Relaxed structures: P-6m2 TaN(10-10) on Pnnm OsP2(101)

4 cells of TaN(10-10) on 1 of OsP2(101), with [1-210] along [10-1]; the film is strained by +2.3% and +0.2% in the plane and −0.2% along its normal. The learned potential PET-MAD placed the film on the substrate, for up to three pairs of terminations. DFT then relaxed up to 6 Å on each side of the interface, with the rest of the substrate held and the rest of the film rigid, and the same atoms of each slab alone.

The interface (20 N, 18 Os, 36 P and 20 Ta atoms), relaxed in r2SCAN+rVV10:
94
Lattice="5.8719 0 0 0 5.8946 0 0 0 48" pbc="T T F"
P 5.146 3.721 7.276
P 2.208 5.129 7.271
Os 2.994 3.022 7.68
Os 0.06 5.828 7.682
P 3.725 0.76 7.787
P 0.787 2.197 7.786
P 3.655 3.693 9.708
P 0.72 5.153 9.708
Os 4.367 0.008 10.127
Os 1.428 2.942 10.125
P 2.166 0.752 10.518
P 5.098 2.198 10.519
P 2.19 3.696 12.217
P 5.126 5.146 12.217
Os 2.907 0 12.63
Os 5.843 2.947 12.63
P 0.689 0.748 13.043
P 3.625 2.199 13.043
P 0.727 3.696 14.757
P 3.663 5.146 14.757
Os 1.444 0 15.17
Os 4.38 2.947 15.17
P 5.098 0.748 15.583
P 2.162 2.199 15.583
P 5.136 3.696 17.297
P 2.2 5.146 17.297
Os 5.853 0 17.71
Os 2.917 2.947 17.71
P 3.634 0.748 18.123
P 0.698 2.199 18.123
P 3.672 3.696 19.837
P 0.736 5.146 19.837
Os 4.39 0 20.25
Os 1.454 2.947 20.25
P 2.171 0.748 20.663
P 5.107 2.199 20.663
P 2.209 3.696 22.376
P 5.145 5.146 22.376
Os 2.926 0 22.79
Os 5.862 2.947 22.79
P 0.708 0.748 23.203
P 3.644 2.199 23.203
P 0.752 3.688 24.907
P 3.688 5.155 24.907
Os 4.399 2.959 25.342
Os 1.463 5.883 25.342
P 5.131 0.761 25.751
P 2.195 2.187 25.751
P 5.131 3.773 27.435
P 2.196 5.069 27.435
Os 0.044 0.059 27.863
Os 2.979 2.888 27.863
P 3.663 0.604 28.245
P 0.727 2.344 28.245
N 3.42 0.066 29.941
N 0.484 2.882 29.941
N 3.407 2.966 30.004
N 0.471 5.876 30.004
Ta 1.967 4.415 30.628
Ta 4.903 4.426 30.628
Ta 1.976 1.478 30.686
Ta 4.912 1.469 30.686
N 1.953 2.955 32.327
N 4.893 2.953 32.317
N 1.957 5.889 32.317
N 4.889 5.887 32.327
Ta 0.485 1.473 33.181
Ta 3.421 1.474 33.181
Ta 0.484 4.421 33.165
Ta 3.42 4.421 33.165
N 0.489 0 34.845
N 3.425 0 34.845
N 0.489 2.947 34.845
N 3.425 2.947 34.845
Ta 1.953 1.474 35.688
Ta 4.889 1.474 35.688
Ta 1.953 4.421 35.688
Ta 4.889 4.421 35.688
N 1.951 2.945 37.365
N 4.887 2.945 37.365
N 1.951 5.893 37.365
N 4.887 5.893 37.365
Ta 0.483 1.473 38.213
Ta 3.419 1.473 38.213
Ta 0.483 4.42 38.213
Ta 3.419 4.42 38.213
N 0.484 0 39.898
N 3.42 0 39.898
N 0.484 2.948 39.898
N 3.42 2.948 39.898
Ta 1.953 1.474 40.698
Ta 4.889 1.474 40.698
Ta 1.953 4.422 40.698
Ta 4.889 4.422 40.698

The strained slab of P-6m2 TaN(10-10) alone (20 N and 20 Ta atoms), relaxed in r2SCAN+rVV10:
40
Lattice="5.8719 0 0 0 5.8946 0 0 0 24" pbc="T T F"
N 3.469 5.894 6.65
N 0.533 2.947 6.65
N 3.469 2.947 6.65
N 0.533 5.894 6.65
Ta 2.002 1.474 7.236
Ta 4.938 1.474 7.236
Ta 2.002 4.421 7.236
Ta 4.938 4.421 7.236
N 2.002 2.947 8.998
N 4.938 2.947 8.998
N 2.002 5.894 8.998
N 4.938 5.894 8.998
Ta 0.534 1.473 9.825
Ta 3.47 1.473 9.825
Ta 0.534 4.42 9.825
Ta 3.47 4.42 9.825
N 0.535 2.947 11.518
N 3.471 2.947 11.518
N 0.535 5.894 11.518
N 3.471 5.894 11.518
Ta 1.999 1.473 12.361
Ta 4.935 1.473 12.361
Ta 1.999 4.421 12.361
Ta 4.935 4.421 12.361
N 1.997 2.945 14.038
N 4.933 2.945 14.038
N 1.997 5.892 14.038
N 4.933 5.892 14.038
Ta 0.529 1.472 14.886
Ta 3.465 1.472 14.886
Ta 0.529 4.42 14.886
Ta 3.465 4.42 14.886
N 0.53 0 16.571
N 3.466 0 16.571
N 0.53 2.947 16.571
N 3.466 2.947 16.571
Ta 1.999 1.474 17.371
Ta 4.935 1.474 17.371
Ta 1.999 4.421 17.371
Ta 4.935 4.421 17.371
